Relaxed structures: I4/mmm MoSi2(001) on P63/mmc MoS2(0001)

5 cells of MoSi2(001) on 6 of MoS2(0001), with [100] along [11-20]; the film is strained by +3.2% and −0.7% in the plane and +0.0% along its normal. The learned potential PET-MAD placed the film on the substrate, for up to three pairs of terminations. DFT then relaxed up to 6 Å on each side of the interface, with the rest of the substrate held and the rest of the film rigid, and the same atoms of each slab alone.

The interface (39 Mo, 48 S and 30 Si atoms), relaxed in r2SCAN+rVV10:
117
Lattice="3.1748 0 0 0 16.4966 0 0 0 48" pbc="T T F"
S 1.586 0.918 6.905
S 3.174 3.667 6.905
S 1.586 6.417 6.905
S 3.174 9.166 6.905
S 1.586 11.916 6.905
S 3.174 14.665 6.905
Mo 3.173 1.833 8.461
Mo 1.585 4.583 8.461
Mo 3.173 7.332 8.461
Mo 1.585 10.082 8.461
Mo 3.173 12.831 8.461
Mo 1.585 15.58 8.461
S 1.585 0.918 10.017
S 3.173 3.668 10.017
S 1.585 6.417 10.017
S 3.173 9.167 10.017
S 1.585 11.916 10.017
S 3.173 14.665 10.017
S 0 1.833 13.066
S 1.587 4.582 13.066
S 0 7.332 13.066
S 1.587 10.081 13.066
S 0 12.831 13.066
S 1.587 15.58 13.066
Mo 1.587 0.916 14.622
Mo 0 3.666 14.622
Mo 1.587 6.415 14.622
Mo 0 9.165 14.622
Mo 1.587 11.914 14.622
Mo 0 14.664 14.622
S 0 1.833 16.178
S 1.587 4.582 16.178
S 0 7.332 16.178
S 1.587 10.081 16.178
S 0 12.831 16.178
S 1.587 15.58 16.178
S 1.587 0.916 19.267
S 0 3.666 19.267
S 1.587 6.415 19.267
S 0 9.165 19.267
S 1.587 11.914 19.267
S 0 14.664 19.267
Mo 0 1.833 20.823
Mo 1.587 4.582 20.823
Mo 0 7.332 20.823
Mo 1.587 10.081 20.823
Mo 0 12.831 20.823
Mo 1.587 15.58 20.823
S 1.587 0.916 22.379
S 0 3.666 22.379
S 1.587 6.415 22.379
S 0 9.165 22.379
S 1.587 11.914 22.379
S 0 14.664 22.379
S 3.171 7.289 25.436
S 1.584 10.057 25.361
S 3.171 12.853 25.355
S 1.583 15.597 25.435
S 3.171 1.843 25.49
S 1.583 4.552 25.512
Mo 3.171 9.166 26.934
Mo 1.584 11.906 26.889
Mo 1.583 0.903 27.027
Mo 1.583 6.416 27.02
Mo 3.171 14.646 26.968
Mo 3.171 3.658 27.075
S 3.171 7.386 28.545
S 1.583 10.104 28.483
S 3.171 12.778 28.467
S 3.171 1.799 28.612
S 1.583 4.608 28.644
S 1.583 15.514 28.56
Si 1.575 1.907 31.216
Si 1.575 5.144 31.212
Si 1.575 8.508 31.217
Si 1.575 11.759 31.221
Si 1.574 15.132 31.219
Mo 3.162 0.241 32.426
Mo 3.162 3.548 32.423
Mo 3.162 6.81 32.398
Mo 3.162 10.135 32.431
Mo 3.162 13.462 32.387
Si 1.575 1.892 33.7
Si 1.575 5.187 33.704
Si 1.575 8.478 33.692
Si 1.575 11.791 33.692
Si 1.575 15.094 33.703
Si 3.162 0.242 34.99
Si 3.162 3.543 34.992
Si 3.162 6.837 34.983
Si 3.162 10.137 34.987
Si 3.162 13.441 34.981
Mo 1.575 1.891 36.281
Mo 1.575 5.19 36.281
Mo 1.575 8.49 36.281
Mo 1.575 11.789 36.281
Mo 1.575 15.088 36.281
Si 3.162 0.242 37.55
Si 3.162 3.541 37.55
Si 3.162 6.841 37.55
Si 3.162 10.14 37.55
Si 3.162 13.439 37.55
Si 1.578 1.891 38.844
Si 1.578 5.191 38.844
Si 1.578 8.49 38.844
Si 1.578 11.789 38.844
Si 1.578 15.089 38.844
Mo 3.166 0.241 40.102
Mo 3.166 3.54 40.102
Mo 3.166 6.839 40.102
Mo 3.166 10.139 40.102
Mo 3.166 13.438 40.102
Si 1.582 1.889 41.325
Si 1.582 5.188 41.325
Si 1.582 8.488 41.325
Si 1.582 11.787 41.325
Si 1.582 15.086 41.325

The strained slab of I4/mmm MoSi2(001) alone (15 Mo and 30 Si atoms), relaxed in r2SCAN+rVV10:
45
Lattice="3.1748 0 0 0 16.4966 0 0 0 24" pbc="T T F"
Si 1.571 1.882 6.957
Si 1.571 5.182 6.957
Si 1.571 8.481 6.957
Si 1.571 11.78 6.957
Si 1.571 15.08 6.957
Mo 3.159 0.233 8.134
Mo 3.159 3.532 8.134
Mo 3.159 6.831 8.134
Mo 3.159 10.131 8.134
Mo 3.159 13.43 8.134
Si 1.571 1.882 9.421
Si 1.571 5.182 9.421
Si 1.571 8.481 9.421
Si 1.571 11.78 9.421
Si 1.571 15.08 9.421
Si 3.158 0.233 10.71
Si 3.158 3.532 10.71
Si 3.158 6.832 10.71
Si 3.158 10.131 10.71
Si 3.158 13.43 10.71
Mo 1.57 1.882 12.004
Mo 1.57 5.182 12.004
Mo 1.57 8.481 12.004
Mo 1.57 11.78 12.004
Mo 1.57 15.08 12.004
Si 3.158 0.233 13.273
Si 3.158 3.533 13.273
Si 3.158 6.832 13.273
Si 3.158 10.131 13.273
Si 3.158 13.431 13.273
Si 1.574 1.883 14.567
Si 1.574 5.182 14.567
Si 1.574 8.481 14.567
Si 1.574 11.781 14.567
Si 1.574 15.08 14.567
Mo 3.161 0.232 15.825
Mo 3.161 3.531 15.825
Mo 3.161 6.831 15.825
Mo 3.161 10.13 15.825
Mo 3.161 13.429 15.825
Si 1.577 1.881 17.047
Si 1.577 5.18 17.047
Si 1.577 8.479 17.047
Si 1.577 11.778 17.047
Si 1.577 15.078 17.047
